Relaxed structures from a DFT study of these cases:
- tetrakis(dimethylamido)hafnium adsorbed on a full inhibitor layer of trimethoxy(propyl)silane (bound by Si(nPr)(OMe)3 → SiC5H13O2* + CH2O* + ½ H2; 2.0 per nm²) on bare Mo(110)
- the reaction Hf(NMe2)4 → C8H23HfN4* + H* (by C-H scission; Hf(NMe2)4 = tetrakis(dimethylamido)hafnium) at a full inhibitor layer of trimethoxy(propyl)silane (bound by Si(nPr)(OMe)3 → SiC5H13O2* + CH2O* + ½ H2; 2.0 per nm²) on bare Mo(110)
- the reaction Hf(NMe2)4 → Hf(NMe2)3* + NMe2* (Hf(NMe2)4 = tetrakis(dimethylamido)hafnium) at a full inhibitor layer of trimethoxy(propyl)silane (bound by Si(nPr)(OMe)3 → SiC5H13O2* + CH2O* + ½ H2; 2.0 per nm²) on bare Mo(110)
- the reaction [C5H13O2Si]* + Hf(NMe2)4 → NMe2* + [C5H13O2Si]Hf(NMe2)3* (Hf(NMe2)4 = tetrakis(dimethylamido)hafnium) at a full inhibitor layer of trimethoxy(propyl)silane (bound by Si(nPr)(OMe)3 → SiC5H13O2* + CH2O* + ½ H2; 2.0 per nm²) on bare Mo(110)
- tetrakis(dimethylamido)hafnium adsorbed on a full inhibitor layer of trimethoxy(propyl)silane (bound by Si(nPr)(OMe)3 → SiC5H13O2* + CH2O* + ½ H2; 2.0 per nm²), less one molecule per cell, on bare Mo(110)
- the reaction Hf(NMe2)4 → C8H23HfN4* + H* (by C-H scission; Hf(NMe2)4 = tetrakis(dimethylamido)hafnium) at a full inhibitor layer of trimethoxy(propyl)silane (bound by Si(nPr)(OMe)3 → SiC5H13O2* + CH2O* + ½ H2; 2.0 per nm²), less one molecule per cell, on bare Mo(110)

They can include metastable forms and reference structures, such as a clean host or a free molecule. Learned potentials proposed many of the starting structures, and made any amorphous part.

A slab (C18H45Mo88O9Si3), relaxed in r2SCAN+rVV10 with the first 44 atoms held:
163
Lattice="12.9631 0 0 -6.1003 11.8623 0 0 0 27.5" pbc="T T F"
Mo 6.482 0 6
Mo 9.15 0.539 6
Mo 11.819 1.078 6
Mo 1.525 1.618 6
Mo 4.194 2.157 6
Mo 6.863 2.696 6
Mo 9.532 3.235 6
Mo -0.762 3.774 6
Mo 1.906 4.314 6
Mo 4.575 4.853 6
Mo 7.244 5.392 6
Mo -3.05 5.931 6
Mo -0.381 6.47 6
Mo 2.288 7.01 6
Mo 4.957 7.549 6
Mo 7.625 8.088 6
Mo -2.669 8.627 6
Mo 0 9.166 6
Mo 2.669 9.706 6
Mo 5.338 10.245 6
Mo -4.957 10.784 6
Mo -2.288 11.323 6
Mo 0 0 8.223
Mo 2.669 0.539 8.223
Mo 5.338 1.078 8.223
Mo 8.007 1.618 8.223
Mo 10.676 2.157 8.223
Mo 0.381 2.696 8.223
Mo 3.05 3.235 8.223
Mo 5.719 3.774 8.223
Mo 8.388 4.314 8.223
Mo -1.906 4.853 8.223
Mo 0.763 5.392 8.223
Mo 3.431 5.931 8.223
Mo 6.1 6.47 8.223
Mo 8.769 7.01 8.223
Mo -1.525 7.549 8.223
Mo 1.144 8.088 8.223
Mo 3.813 8.627 8.223
Mo 6.482 9.166 8.223
Mo -3.813 9.706 8.223
Mo -1.144 10.245 8.223
Mo 1.525 10.784 8.223
Mo 4.194 11.323 8.223
Mo 11.827 1.084 10.442
Mo 4.195 2.174 10.413
Mo 7.22 5.397 10.432
Mo -0.377 6.479 10.401
Mo 2.674 9.696 10.431
Mo 5.338 10.246 10.447
Mo -4.981 10.794 10.431
Mo -2.305 11.309 10.444
Mo 0.4 11.853 10.447
Mo 9.148 0.54 10.485
Mo 1.53 1.627 10.451
Mo 6.877 2.692 10.484
Mo 9.534 3.219 10.473
Mo -0.759 3.765 10.459
Mo 1.93 4.325 10.469
Mo 4.587 4.846 10.496
Mo 9.903 5.929 10.468
Mo 2.291 7.006 10.459
Mo 4.942 7.543 10.491
Mo 7.623 8.089 10.486
Mo -2.669 8.627 10.455
Mo 0.006 9.184 10.468
Mo 5.246 1.09 12.492
Mo 4.2 11.357 12.533
Mo 0.019 0.022 12.557
Mo 2.655 0.555 12.594
Mo 0.451 2.711 12.624
Mo 3.056 3.232 12.647
Mo 8.457 4.273 12.625
Mo -1.866 4.864 12.619
Mo 0.736 5.431 12.551
Mo 8.802 6.963 12.636
Mo -1.499 7.563 12.591
Mo 1.11 8.091 12.591
Mo 3.834 8.64 12.58
Mo 6.469 9.233 12.618
Mo -3.844 9.773 12.607
Mo 7.991 1.596 12.75
Mo 10.702 2.136 12.673
Mo 5.776 3.778 12.708
Mo 6.17 6.43 12.653
Mo -1.212 10.191 12.707
Mo 1.496 10.777 12.674
Mo 3.482 5.967 12.805
O -2.792 7.58 14.237
C 1.448 4.111 14.311
O 2.849 4.375 14.351
C -2.59 8.99 14.356
O 0.25 10.555 14.361
C 1.156 9.501 14.472
H 0.917 5.097 14.553
H 0.651 8.507 14.647
O 4.881 8.912 14.584
H -3.593 9.461 14.645
Si 5.832 1.69 14.812
Si 9.669 3.879 14.829
Si 4.534 7.176 14.8
O 10.469 2.329 14.895
O -1.853 4.832 14.903
O 6.196 6.749 14.919
O 7.531 1.42 15.001
O 5.792 3.392 14.97
H 1.149 3.449 15.136
H 4.794 10.906 15.05
H -1.939 9.215 15.205
H 1.884 9.673 15.267
H 12.185 1.303 15.36
H -0.778 6.484 15.468
H 8.133 6.993 15.541
H 7.181 8.481 15.544
H -2.224 11.38 15.468
C 4.711 9.939 15.564
H 9.111 0.344 15.709
C 11.477 1.979 15.847
C 7.147 7.408 15.755
C -1.396 5.709 15.926
C 8.119 0.648 16.04
H 1.906 6.494 15.956
C 5.381 4.083 16.145
H 4.305 4.261 16.098
H 3.739 9.854 16.052
H -0.95 2.868 16.187
H 5.92 5.022 16.185
H 5.508 9.875 16.31
H 1.413 11.626 16.251
C 4.944 1.12 16.391
H 7.884 3.566 16.412
H -2.233 6.188 16.438
C -1.739 11.575 16.432
H 4.107 1.83 16.46
C 8.827 4.111 16.505
H 8.531 5.167 16.533
H -0.935 10.838 16.518
H -0.792 5.146 16.646
C 3.886 7.082 16.585
H 11.017 1.48 16.705
H 1.972 8.091 16.653
C 2.365 7.076 16.763
H 6.887 7.238 16.806
H 8.208 1.253 16.947
H 5.621 3.496 17.033
H 4.281 6.146 16.989
H 4.337 7.87 17.2
H 5.563 1.302 17.281
H 2.509 0.209 17.437
H -3.15 10.365 17.561
C -2.749 11.383 17.555
C 9.494 3.747 17.836
H 9.677 2.67 17.88
H 10.476 4.22 17.924
C 1.933 6.514 18.111
H 2.239 5.468 18.208
H 0.849 6.56 18.239
H -2.301 11.572 18.535
H 2.39 7.068 18.935
H 7.652 3.667 18.978
C 8.631 4.153 19.026
H 8.459 5.232 19.029
H 9.094 3.883 19.978

A slab (C18H45Mo88O9Si3), relaxed in r2SCAN+rVV10 with the first 44 atoms held:
163
Lattice="12.9631 0 0 -6.1003 11.8623 0 0 0 27.5" pbc="T T F"
Mo 6.482 0 6
Mo 9.15 0.539 6
Mo 11.819 1.078 6
Mo 1.525 1.618 6
Mo 4.194 2.157 6
Mo 6.863 2.696 6
Mo 9.532 3.235 6
Mo -0.762 3.774 6
Mo 1.906 4.314 6
Mo 4.575 4.853 6
Mo 7.244 5.392 6
Mo -3.05 5.931 6
Mo -0.381 6.47 6
Mo 2.288 7.01 6
Mo 4.957 7.549 6
Mo 7.625 8.088 6
Mo -2.669 8.627 6
Mo 0 9.166 6
Mo 2.669 9.706 6
Mo 5.338 10.245 6
Mo -4.957 10.784 6
Mo -2.288 11.323 6
Mo 0 0 8.223
Mo 2.669 0.539 8.223
Mo 5.338 1.078 8.223
Mo 8.007 1.618 8.223
Mo 10.676 2.157 8.223
Mo 0.381 2.696 8.223
Mo 3.05 3.235 8.223
Mo 5.719 3.774 8.223
Mo 8.388 4.314 8.223
Mo -1.906 4.853 8.223
Mo 0.763 5.392 8.223
Mo 3.431 5.931 8.223
Mo 6.1 6.47 8.223
Mo 8.769 7.01 8.223
Mo -1.525 7.549 8.223
Mo 1.144 8.088 8.223
Mo 3.813 8.627 8.223
Mo 6.482 9.166 8.223
Mo -3.813 9.706 8.223
Mo -1.144 10.245 8.223
Mo 1.525 10.784 8.223
Mo 4.194 11.323 8.223
Mo 4.196 2.184 10.442
Mo 4.58 4.849 10.444
Mo -0.395 6.439 10.423
Mo 2.277 6.996 10.427
Mo 2.694 9.697 10.443
Mo 5.365 10.245 10.429
Mo -4.95 10.802 10.422
Mo -2.289 11.333 10.434
Mo 6.51 0.001 10.454
Mo 9.129 0.554 10.472
Mo 11.793 1.066 10.462
Mo 1.51 1.616 10.45
Mo 6.863 2.698 10.468
Mo 9.535 3.216 10.481
Mo -0.778 3.761 10.473
Mo 1.916 4.326 10.462
Mo 7.235 5.409 10.46
Mo 9.913 5.914 10.503
Mo 4.948 7.538 10.468
Mo 7.656 8.093 10.467
Mo -2.681 8.632 10.467
Mo 0.009 9.185 10.465
Mo 5.257 1.129 12.529
Mo -1.467 7.533 12.536
Mo 6.432 9.179 12.538
Mo 2.685 0.556 12.583
Mo 0.358 2.668 12.554
Mo 2.997 3.246 12.593
Mo 8.414 4.276 12.578
Mo 0.738 5.354 12.594
Mo 6.134 6.496 12.566
Mo 1.142 8.098 12.551
Mo 3.852 8.668 12.571
Mo -3.774 9.756 12.596
Mo 4.21 11.305 12.626
Mo -6.025 11.83 12.639
Mo 10.691 2.111 12.714
Mo 5.737 3.839 12.698
Mo -1.914 4.884 12.735
Mo 3.441 5.976 12.71
Mo -1.157 10.21 12.696
Mo 1.526 10.79 12.696
Mo 7.992 1.616 12.753
Mo 8.714 7.098 12.815
O -3.558 8.623 14.304
C -2.154 8.839 14.323
C 2.368 4.918 14.355
O 0.333 10.499 14.385
H -1.657 7.838 14.55
C 1.214 9.414 14.458
H 0.683 8.427 14.611
H 1.302 5.117 14.681
O 3.237 5.918 14.709
O 0.028 0.002 14.814
Si 11.268 0.099 14.838
Si 5.775 1.927 14.816
H 2.643 3.911 14.771
O 5.768 3.646 14.907
Si 9.026 4.935 14.929
O 7.448 1.566 14.994
O -2.258 5.329 15.002
O 8.161 6.408 15.012
O 11.107 1.808 15.081
H 0.147 2.413 15.152
H -1.868 9.458 15.181
H 1.964 9.532 15.245
H -4.58 10.664 15.58
H 1.775 0.558 15.726
C -0.793 2.512 15.721
H 5.552 5.532 15.661
H 7.455 8.215 15.663
H -1.06 3.56 15.76
H -0.527 6.126 15.754
H -2.066 11.5 15.766
C -5.07 11.619 15.788
H 1.77 11.622 15.906
C 5.423 4.504 15.994
C 8.021 0.827 16.067
H 9.079 1.062 16.099
C -1.537 5.887 16.095
C 7.83 7.287 16.093
H 4.38 4.367 16.281
H 3.759 10.647 16.341
C 4.918 1.463 16.438
H 3.976 2.031 16.42
H 7.905 3.378 16.42
H -2.019 6.804 16.445
H 9.625 3.269 16.545
H 5.427 10.205 16.499
C 4.757 11.076 16.47
C 8.797 3.992 16.553
H -0.584 11.257 16.644
C -1.504 11.847 16.641
H -0.626 2.12 16.73
H 7.052 6.831 16.707
H 8.703 7.514 16.708
H 6.073 4.294 16.848
H -5.512 11.604 16.787
H -1.481 5.178 16.925
H 7.564 1.121 17.016
H 5.484 1.857 17.295
H 10.422 0.946 17.703
C 4.806 11.831 17.803
H 2.882 0.302 17.937
C 8.729 4.666 17.929
C -2.295 11.577 17.915
H 7.843 5.302 17.992
H -2.567 10.522 18.004
H 11.944 0.181 18.083
H 9.583 5.33 18.091
H 3.078 10.881 18.694
H -1.719 11.85 18.803
H 7.801 2.985 18.936
C 4.132 11.053 18.928
H 9.56 2.993 19.036
C 8.674 3.634 19.052
H 4.601 10.076 19.062
H 4.182 11.587 19.88
H 8.614 4.104 20.036

A slab (C26H69HfMo88N4O9Si3), relaxed in r2SCAN+rVV10 with the first 44 atoms held:
200
Lattice="12.9631 0 0 -6.1003 11.8623 0 0 0 30" pbc="T T F"
Mo 6.482 0 6
Mo 9.15 0.539 6
Mo 11.819 1.078 6
Mo 1.525 1.618 6
Mo 4.194 2.157 6
Mo 6.863 2.696 6
Mo 9.532 3.235 6
Mo -0.762 3.774 6
Mo 1.906 4.314 6
Mo 4.575 4.853 6
Mo 7.244 5.392 6
Mo -3.05 5.931 6
Mo -0.381 6.47 6
Mo 2.288 7.01 6
Mo 4.957 7.549 6
Mo 7.625 8.088 6
Mo -2.669 8.627 6
Mo 0 9.166 6
Mo 2.669 9.706 6
Mo 5.338 10.245 6
Mo -4.957 10.784 6
Mo -2.288 11.323 6
Mo 0 0 8.223
Mo 2.669 0.539 8.223
Mo 5.338 1.078 8.223
Mo 8.007 1.618 8.223
Mo 10.676 2.157 8.223
Mo 0.381 2.696 8.223
Mo 3.05 3.235 8.223
Mo 5.719 3.774 8.223
Mo 8.388 4.314 8.223
Mo -1.906 4.853 8.223
Mo 0.763 5.392 8.223
Mo 3.431 5.931 8.223
Mo 6.1 6.47 8.223
Mo 8.769 7.01 8.223
Mo -1.525 7.549 8.223
Mo 1.144 8.088 8.223
Mo 3.813 8.627 8.223
Mo 6.482 9.166 8.223
Mo -3.813 9.706 8.223
Mo -1.144 10.245 8.223
Mo 1.525 10.784 8.223
Mo 4.194 11.323 8.223
Mo 6.505 0.007 10.445
Mo 1.51 1.61 10.446
Mo 4.196 2.192 10.444
Mo 1.905 4.311 10.446
Mo -0.393 6.44 10.408
Mo 2.279 6.99 10.428
Mo -2.674 8.634 10.442
Mo 2.689 9.711 10.438
Mo 5.358 10.245 10.441
Mo -4.965 10.786 10.427
Mo -2.293 11.333 10.426
Mo 9.129 0.557 10.476
Mo 11.788 1.062 10.463
Mo 6.883 2.722 10.501
Mo 9.538 3.222 10.5
Mo -0.776 3.761 10.471
Mo 4.588 4.865 10.464
Mo 7.241 5.378 10.45
Mo 9.902 5.908 10.496
Mo 4.961 7.547 10.461
Mo 7.634 8.075 10.493
Mo 0.011 9.195 10.458
Mo 5.245 1.11 12.521
Mo 0.366 2.644 12.541
Mo -1.455 7.544 12.523
Mo 1.128 8.094 12.547
Mo 3.787 8.626 12.514
Mo 2.679 0.526 12.576
Mo 3.008 3.244 12.577
Mo 0.782 5.364 12.59
Mo 3.365 5.882 12.643
Mo 6.434 9.137 12.631
Mo -3.76 9.744 12.567
Mo 4.188 11.338 12.637
Mo -6.048 11.827 12.63
Mo 7.992 1.638 12.742
Mo 10.68 2.118 12.719
Mo 5.754 3.864 12.704
Mo 8.43 4.397 12.71
Mo -1.868 4.853 12.729
Mo 6.038 6.481 12.661
Mo 8.777 7.024 12.684
Mo -1.16 10.207 12.684
Mo 1.519 10.79 12.699
O -3.567 8.58 14.248
N 5.68 7.919 14.316
C -2.173 8.829 14.3
H 1.18 4.812 14.441
C 2.338 4.884 14.417
H 3.543 7.647 14.432
O 0.277 10.536 14.38
H -1.666 7.826 14.525
C 1.171 9.463 14.451
H 2.581 3.772 14.577
H 0.662 8.469 14.617
H 7.244 9.363 14.61
Si 5.73 1.875 14.823
O 6.837 11.797 14.822
Si 11.215 0.103 14.893
O 5.746 3.594 14.883
O 7.403 1.512 14.972
O -1.927 5.08 14.966
C 4.406 8.064 15.015
O 11.096 1.807 15.106
Si 9.312 5.011 15.091
C 6.731 8.513 15.137
H -0.048 2.803 15.231
H -1.912 9.44 15.172
H 1.928 9.607 15.229
H 4.204 9.104 15.283
H 7.51 7.794 15.364
H -4.427 10.841 15.47
O 2.667 5.516 15.629
H 1.648 0.738 15.705
H 4.918 5.244 15.741
H -0.747 6.604 15.737
C -5.06 11.689 15.748
H 6.686 5.148 15.847
O 8.876 6.453 15.824
H -2.174 11.55 15.781
H 1.779 11.566 15.847
C -0.851 2.422 15.884
C 5.761 4.571 15.909
H -0.086 4.982 15.88
C -1.005 5.562 15.935
H 4.384 7.461 15.93
C 7.999 0.77 16.026
H 6.328 8.962 16.047
H 9.049 1.029 16.053
H 7.989 3.313 16.193
H 4.019 2.238 16.405
H 9.654 2.946 16.408
H -1.28 3.249 16.442
C 4.844 1.512 16.462
C 8.939 3.765 16.481
H -2.607 7.736 16.522
H 3.801 10.667 16.502
H -0.415 1.713 16.589
C 4.72 11.243 16.643
C 4.264 0.119 16.731
C -3.53 7.25 16.846
H -0.043 10.758 16.775
H -5.446 11.543 16.76
H 5.683 4.101 16.895
H -1.427 5.469 16.938
H 5.484 10.489 16.863
H 7.542 1.035 16.982
H 1.675 8.167 17.002
H 8.716 8.04 17.094
H 5.989 6.68 17.197
H 5.454 1.837 17.317
H 1.05 3.52 17.28
H -0.064 8.112 17.277
H 3.37 0.219 17.359
C -0.883 11.016 17.42
H 10.506 1.329 17.601
H 2.008 2.078 17.648
Hf 2.759 5.682 17.584
H -1.397 10.088 17.683
H -3.321 6.678 17.753
C 0.91 7.936 17.758
C 10.643 0.283 17.887
C 8.813 4.259 17.925
H 8.182 5.152 17.952
C 1.641 3.028 18.064
N 1.053 6.577 18.238
C 5.684 7.013 18.188
H 5.842 8.104 18.233
H 9.792 4.564 18.315
H -0.487 11.447 18.346
H 9.714 0.002 18.396
H -0.23 0.521 18.469
H 7.207 2.936 18.536
N 2.724 3.888 18.495
N 4.314 6.666 18.483
H 1.017 8.679 18.564
C 11.783 0.188 18.894
H 8.814 2.305 18.889
H 0.95 2.789 18.887
C 8.213 3.216 18.865
H 6.374 6.562 18.918
H -0.93 6.409 18.951
H 3.982 2.331 19.163
H 5.819 11.02 19.235
C 0.111 6.259 19.28
C 3.546 3.278 19.515
H 0.22 5.218 19.59
H 11.586 0.808 19.772
H 4.363 3.947 19.79
C 3.964 7.16 19.81
H 8.132 3.595 19.887
H 4.049 8.256 19.869
H 2.937 6.894 20.076
H 0.251 6.894 20.171
H 2.964 3.053 20.421
H 4.629 6.737 20.577

A slab (C26H69HfMo88N4O9Si3), relaxed in r2SCAN+rVV10 with the first 44 atoms held:
200
Lattice="12.9631 0 0 -6.1003 11.8623 0 0 0 30" pbc="T T F"
Mo 6.482 0 6
Mo 9.15 0.539 6
Mo 11.819 1.078 6
Mo 1.525 1.618 6
Mo 4.194 2.157 6
Mo 6.863 2.696 6
Mo 9.532 3.235 6
Mo -0.762 3.774 6
Mo 1.906 4.314 6
Mo 4.575 4.853 6
Mo 7.244 5.392 6
Mo -3.05 5.931 6
Mo -0.381 6.47 6
Mo 2.288 7.01 6
Mo 4.957 7.549 6
Mo 7.625 8.088 6
Mo -2.669 8.627 6
Mo 0 9.166 6
Mo 2.669 9.706 6
Mo 5.338 10.245 6
Mo -4.957 10.784 6
Mo -2.288 11.323 6
Mo 0 0 8.223
Mo 2.669 0.539 8.223
Mo 5.338 1.078 8.223
Mo 8.007 1.618 8.223
Mo 10.676 2.157 8.223
Mo 0.381 2.696 8.223
Mo 3.05 3.235 8.223
Mo 5.719 3.774 8.223
Mo 8.388 4.314 8.223
Mo -1.906 4.853 8.223
Mo 0.763 5.392 8.223
Mo 3.431 5.931 8.223
Mo 6.1 6.47 8.223
Mo 8.769 7.01 8.223
Mo -1.525 7.549 8.223
Mo 1.144 8.088 8.223
Mo 3.813 8.627 8.223
Mo 6.482 9.166 8.223
Mo -3.813 9.706 8.223
Mo -1.144 10.245 8.223
Mo 1.525 10.784 8.223
Mo 4.194 11.323 8.223
Mo 6.505 0.007 10.443
Mo 1.508 1.613 10.448
Mo 4.192 2.196 10.444
Mo 1.909 4.316 10.449
Mo 7.242 5.381 10.45
Mo -0.396 6.438 10.404
Mo 2.284 6.992 10.429
Mo -2.677 8.632 10.448
Mo 2.688 9.714 10.434
Mo 5.36 10.25 10.438
Mo -4.963 10.787 10.428
Mo -2.299 11.332 10.428
Mo 9.132 0.561 10.472
Mo 11.789 1.061 10.464
Mo 6.882 2.723 10.498
Mo 9.539 3.222 10.497
Mo -0.776 3.761 10.472
Mo 4.597 4.872 10.471
Mo 9.902 5.908 10.496
Mo 4.964 7.547 10.464
Mo 7.636 8.073 10.49
Mo 0.008 9.193 10.454
Mo 5.251 1.108 12.513
Mo 0.376 2.642 12.54
Mo -1.452 7.536 12.524
Mo 1.122 8.088 12.533
Mo 3.804 8.634 12.514
Mo 2.687 0.521 12.577
Mo 3.026 3.241 12.565
Mo 0.789 5.362 12.588
Mo 6.428 9.155 12.625
Mo -3.778 9.744 12.58
Mo 4.193 11.337 12.636
Mo -6.038 11.813 12.641
Mo 7.993 1.634 12.747
Mo 10.683 2.107 12.719
Mo 5.758 3.874 12.705
Mo 8.431 4.378 12.696
Mo -1.867 4.856 12.729
Mo 3.361 5.901 12.657
Mo 6.053 6.519 12.681
Mo 8.77 7.028 12.695
Mo -1.154 10.198 12.692
Mo 1.518 10.805 12.674
O -3.557 8.577 14.245
C -2.156 8.811 14.303
H 1.149 4.743 14.397
H 3.577 7.7 14.358
N 5.758 7.96 14.379
C 1.23 9.443 14.409
O 0.319 10.497 14.376
C 2.295 4.95 14.452
H -1.668 7.799 14.528
H 2.637 3.88 14.636
H 0.745 8.437 14.601
Si 5.735 1.871 14.808
O 6.851 11.759 14.829
Si 11.232 0.113 14.888
O 5.724 3.584 14.884
O 7.408 1.51 14.977
O -1.936 5.023 14.974
C 4.44 8.031 15.008
O 11.139 1.831 15.053
H -0.156 3.061 15.094
Si 9.297 4.956 15.077
H 2.021 9.602 15.148
H 7.706 8.251 15.16
H -1.892 9.411 15.182
H 4.232 9.029 15.411
C 6.677 8.231 15.488
H -4.534 10.656 15.556
H 1.722 0.559 15.719
O 2.454 5.596 15.694
O 8.868 6.424 15.73
H -2.057 11.425 15.736
C -0.792 2.484 15.783
H 6.479 5.242 15.831
H -0.056 5.253 15.77
H 4.373 7.304 15.829
C -5.075 11.578 15.784
H 4.71 5.04 15.92
H -1.099 6.666 15.949
H 1.71 11.549 15.862
C 7.975 0.75 16.034
C 5.669 4.518 15.952
C -1.079 5.574 15.965
H 6.431 9.19 15.955
H 9.035 0.967 16.06
H 7.962 3.31 16.214
H -0.173 1.766 16.312
H 6.573 7.453 16.256
C 4.896 1.392 16.439
H 3.951 1.953 16.433
H 9.626 2.91 16.411
H -1.232 3.167 16.508
C 8.925 3.742 16.491
H -3.145 8.057 16.542
H 3.754 10.884 16.638
H -0.553 11.202 16.579
C -1.49 11.763 16.612
C 4.757 11.324 16.659
H 5.423 10.475 16.843
H -5.495 11.519 16.792
H 1.687 3.009 16.905
H 5.781 4 16.906
C -3.679 7.156 16.859
H 7.534 1.04 16.991
H -1.381 5.23 16.958
H 1.486 8.8 16.981
H -0.27 8.729 17.13
H 5.466 1.772 17.3
H 8.407 7.47 17.436
H -3.033 6.582 17.523
H 10.454 1.368 17.621
Hf 2.33 5.996 17.606
C 0.674 8.564 17.676
H 2.875 0.034 17.917
C 10.947 0.42 17.854
C 8.82 4.235 17.937
C -2.244 11.416 17.889
C 1.714 2.958 17.998
H 8.203 5.138 17.977
H -2.402 10.337 17.976
H 11.993 0.674 18.054
H 5.215 8.491 18.145
N 0.791 7.212 18.174
H 2.455 2.197 18.279
H 0.731 2.605 18.347
H 9.804 4.526 18.324
H 3.474 8.766 18.257
H 6.084 6.142 18.379
N 4.05 6.746 18.425
H 0.713 9.307 18.49
H 7.197 2.935 18.551
N 2.047 4.246 18.556
C 4.293 8.154 18.644
H -1.248 7.065 18.715
H 4.925 4.88 18.841
H -1.694 11.745 18.776
H 8.795 2.276 18.891
C 8.209 3.198 18.875
C 5.147 5.947 18.926
H 3.177 11.451 18.96
C -0.244 6.92 19.143
C 4.231 11.697 19.12
H 4.742 10.778 19.416
H -0.173 5.886 19.487
H 4.398 8.385 19.715
H 8.142 3.572 19.9
H 10.389 0.535 19.957
C 2.179 4.209 20
H 5.346 6.162 19.988
H -0.174 7.579 20.022
H 2.963 3.505 20.313
H 2.445 5.197 20.39
H 1.241 3.899 20.484

A slab (C18H45Mo88O9Si3), relaxed in r2SCAN+rVV10 with the first 44 atoms held:
163
Lattice="12.9631 0 0 -6.1003 11.8623 0 0 0 27.5" pbc="T T F"
Mo 6.482 0 6
Mo 9.15 0.539 6
Mo 11.819 1.078 6
Mo 1.525 1.618 6
Mo 4.194 2.157 6
Mo 6.863 2.696 6
Mo 9.532 3.235 6
Mo -0.762 3.774 6
Mo 1.906 4.314 6
Mo 4.575 4.853 6
Mo 7.244 5.392 6
Mo -3.05 5.931 6
Mo -0.381 6.47 6
Mo 2.288 7.01 6
Mo 4.957 7.549 6
Mo 7.625 8.088 6
Mo -2.669 8.627 6
Mo 0 9.166 6
Mo 2.669 9.706 6
Mo 5.338 10.245 6
Mo -4.957 10.784 6
Mo -2.288 11.323 6
Mo 0 0 8.223
Mo 2.669 0.539 8.223
Mo 5.338 1.078 8.223
Mo 8.007 1.618 8.223
Mo 10.676 2.157 8.223
Mo 0.381 2.696 8.223
Mo 3.05 3.235 8.223
Mo 5.719 3.774 8.223
Mo 8.388 4.314 8.223
Mo -1.906 4.853 8.223
Mo 0.763 5.392 8.223
Mo 3.431 5.931 8.223
Mo 6.1 6.47 8.223
Mo 8.769 7.01 8.223
Mo -1.525 7.549 8.223
Mo 1.144 8.088 8.223
Mo 3.813 8.627 8.223
Mo 6.482 9.166 8.223
Mo -3.813 9.706 8.223
Mo -1.144 10.245 8.223
Mo 1.525 10.784 8.223
Mo 4.194 11.323 8.223
Mo 4.199 2.184 10.443
Mo 4.583 4.847 10.442
Mo -0.398 6.438 10.42
Mo 2.275 6.995 10.426
Mo 2.69 9.696 10.443
Mo 5.361 10.246 10.427
Mo -4.954 10.803 10.422
Mo -2.288 11.334 10.434
Mo 6.507 0.002 10.457
Mo 9.126 0.551 10.471
Mo 11.794 1.064 10.46
Mo 1.512 1.616 10.451
Mo 6.864 2.7 10.471
Mo 9.536 3.217 10.487
Mo -0.775 3.761 10.468
Mo 1.918 4.326 10.461
Mo 7.239 5.414 10.463
Mo 9.91 5.918 10.502
Mo 4.946 7.537 10.467
Mo 7.651 8.097 10.458
Mo -2.687 8.628 10.47
Mo 0.005 9.184 10.467
Mo 5.259 1.133 12.535
Mo 0.364 2.66 12.549
Mo -1.478 7.53 12.546
Mo 1.134 8.097 12.55
Mo 6.437 9.176 12.536
Mo 2.686 0.56 12.578
Mo 3.002 3.25 12.596
Mo 8.43 4.266 12.586
Mo 0.74 5.351 12.587
Mo 6.141 6.504 12.561
Mo 3.853 8.664 12.569
Mo -3.779 9.755 12.589
Mo 4.216 11.302 12.622
Mo -6.036 11.834 12.646
Mo 10.691 2.107 12.702
Mo 5.742 3.841 12.701
Mo -1.891 4.87 12.728
Mo 3.442 5.975 12.705
Mo -1.166 10.209 12.697
Mo 1.523 10.788 12.695
Mo 7.993 1.607 12.759
Mo 8.722 7.08 12.853
O -3.613 8.665 14.312
C -2.203 8.85 14.329
C 2.352 4.941 14.352
O 0.318 10.495 14.381
C 1.205 9.415 14.455
H -1.737 7.833 14.553
H 0.676 8.425 14.604
H 1.282 5.146 14.664
O 3.213 5.95 14.703
O 0.06 0.121 14.836
Si 11.285 0.107 14.825
Si 5.796 1.948 14.821
H 2.617 3.94 14.786
O 5.824 3.667 14.919
Si 9.166 4.822 14.931
O 7.461 1.559 15.007
O -2.091 5.083 14.988
O 11.049 1.778 15.142
O 8.465 6.365 15.059
H -1.902 9.461 15.187
H 1.949 9.536 15.247
H -0.3 3.07 15.344
H -0.528 6.327 15.451
H -4.145 11.709 15.533
H -5.148 10.25 15.574
H 5.561 5.551 15.668
C -5.15 11.331 15.735
H 7.246 7.845 15.765
H -2.006 11.502 15.766
C -0.981 2.477 15.969
C 5.378 4.521 15.972
C -1.342 5.805 15.96
H 1.585 11.604 15.976
C 7.979 0.785 16.086
H 9.059 0.874 16.064
H 4.309 4.406 16.146
C 7.964 7.122 16.157
H 3.768 10.581 16.243
C 4.922 1.491 16.436
H 3.974 2.048 16.396
H 9.303 2.93 16.378
H 5.428 10.106 16.386
C 4.773 10.988 16.4
C 8.835 3.904 16.546
H -1.975 6.536 16.473
H -0.392 1.786 16.574
H -1.534 3.147 16.626
H 7.765 3.689 16.571
C 4.61 0.014 16.658
H -0.913 5.119 16.694
H 8.769 7.661 16.663
H -0.566 11.296 16.717
H -5.428 11.561 16.766
H 5.926 4.293 16.891
H 7.458 6.457 16.86
H 7.61 1.175 17.038
H 5.473 1.902 17.294
H 10.438 0.791 17.717
C 4.827 11.674 17.769
H 2.839 0.343 17.868
C 9.278 4.437 17.914
H 10.363 4.559 17.943
C -2.335 11.625 17.901
H -2.603 10.57 17.999
H 11.965 0.018 18.052
H 8.864 5.43 18.107
H 3.111 10.668 18.623
H 4.3 0.057 18.807
H 9.311 2.508 18.907
C 4.164 10.842 18.861
H 7.774 3.357 19.047
C 8.859 3.494 19.039
H 4.644 9.864 18.951
H 4.212 11.335 19.834
H 9.157 3.872 20.02
